Relaxed structures: Fm-3m LaSe(100) on Fm-3m Ag(100)

4 cells of LaSe(100) on 9 of Ag(100), with [01-1] along [011]; the film is strained by +0.7% and +0.7% in the plane and +0.0% along its normal. The learned potential PET-MAD placed the film on the substrate, for up to three pairs of terminations. DFT then relaxed up to 6 Å on each side of the interface, with the rest of the substrate held and the rest of the film rigid, and the same atoms of each slab alone.

The interface (54 Ag, 16 La and 16 Se atoms), relaxed in r2SCAN+rVV10:
86
Lattice="8.6606 0 0 0 8.6606 0 0 0 35.84" pbc="T T F"
Ag 1.441 1.445 6.765
Ag 4.328 1.445 6.765
Ag 7.215 1.445 6.765
Ag 1.441 4.332 6.765
Ag 4.328 4.332 6.765
Ag 7.215 4.332 6.765
Ag 1.441 7.219 6.765
Ag 4.328 7.219 6.765
Ag 7.215 7.219 6.765
Ag 2.885 0 8.773
Ag 5.772 0 8.773
Ag 8.659 0 8.773
Ag 2.885 2.887 8.773
Ag 5.772 2.887 8.773
Ag 8.659 2.887 8.773
Ag 2.885 5.774 8.773
Ag 5.772 5.774 8.773
Ag 8.659 5.774 8.773
Ag 1.444 1.445 10.819
Ag 4.331 1.445 10.819
Ag 7.218 1.445 10.819
Ag 1.444 4.332 10.819
Ag 4.331 4.332 10.819
Ag 7.218 4.332 10.819
Ag 1.444 7.219 10.819
Ag 4.331 7.219 10.819
Ag 7.218 7.219 10.819
Ag 0.023 0.023 12.868
Ag 2.887 0.018 12.881
Ag 5.753 0.022 12.868
Ag 0.018 2.889 12.881
Ag 2.888 2.889 12.886
Ag 5.758 2.889 12.881
Ag 0.023 5.753 12.868
Ag 2.887 5.757 12.881
Ag 5.753 5.752 12.868
Ag 7.219 7.216 14.793
Ag 7.219 1.472 14.892
Ag 7.22 4.305 14.897
Ag 1.471 7.217 14.896
Ag 4.304 7.215 14.893
Ag 1.471 1.473 14.967
Ag 4.304 1.471 14.965
Ag 1.472 4.306 14.972
Ag 4.304 4.304 14.969
Ag 5.796 5.795 16.817
Ag 8.641 5.798 16.823
Ag 5.796 8.639 16.808
Ag 8.639 8.642 16.814
Ag 0.001 2.887 17.013
Ag 5.778 2.884 17.008
Ag 2.89 5.776 17.015
Ag 2.889 8.659 17.006
Ag 2.89 2.887 17.145
La 0.76 0.711 19.726
La 5.053 0.711 19.723
La 0.76 5.004 19.73
La 5.053 5.004 19.727
Se 7.237 2.858 19.83
Se 2.906 7.187 19.83
Se 2.906 2.857 19.909
Se 7.237 7.187 19.864
Se 0.74 0.69 22.775
Se 5.073 0.69 22.774
Se 0.74 5.023 22.777
Se 5.073 5.023 22.776
La 2.907 2.857 22.9
La 7.237 2.857 22.872
La 2.907 7.187 22.872
La 7.237 7.187 22.885
Se 2.906 2.857 25.848
Se 7.237 2.857 25.848
Se 2.906 7.187 25.848
Se 7.237 7.187 25.848
La 0.742 0.692 25.887
La 5.072 0.692 25.887
La 0.742 5.022 25.887
La 5.072 5.022 25.887
La 2.905 2.861 28.743
La 7.235 2.861 28.743
La 2.905 7.191 28.743
La 7.235 7.191 28.743
Se 0.741 0.695 29.032
Se 5.072 0.695 29.032
Se 0.741 5.025 29.032
Se 5.072 5.025 29.032

The strained slab of Fm-3m LaSe(100) alone (16 La and 16 Se atoms), relaxed in r2SCAN+rVV10:
32
Lattice="8.6606 0 0 0 8.6606 0 0 0 22.4" pbc="T T F"
Se 2.906 2.855 6.509
Se 7.236 2.855 6.509
Se 2.906 7.185 6.509
Se 7.236 7.185 6.509
La 0.741 0.69 6.835
La 5.071 0.69 6.835
La 0.741 5.02 6.835
La 5.071 5.02 6.835
Se 0.742 0.687 9.725
Se 5.072 0.687 9.725
La 2.907 2.852 9.667
La 7.237 2.852 9.667
Se 0.742 5.017 9.725
Se 5.072 5.017 9.725
La 2.907 7.183 9.667
La 7.237 7.183 9.667
La 0.743 0.685 12.725
La 5.073 0.685 12.725
Se 2.907 2.851 12.686
Se 7.237 2.851 12.686
La 0.743 5.016 12.725
La 5.073 5.016 12.725
Se 2.907 7.181 12.686
Se 7.237 7.181 12.686
La 2.906 2.854 15.581
La 7.236 2.854 15.581
La 2.906 7.185 15.581
La 7.236 7.185 15.581
Se 0.742 0.689 15.87
Se 5.072 0.689 15.87
Se 0.742 5.019 15.87
Se 5.072 5.019 15.87
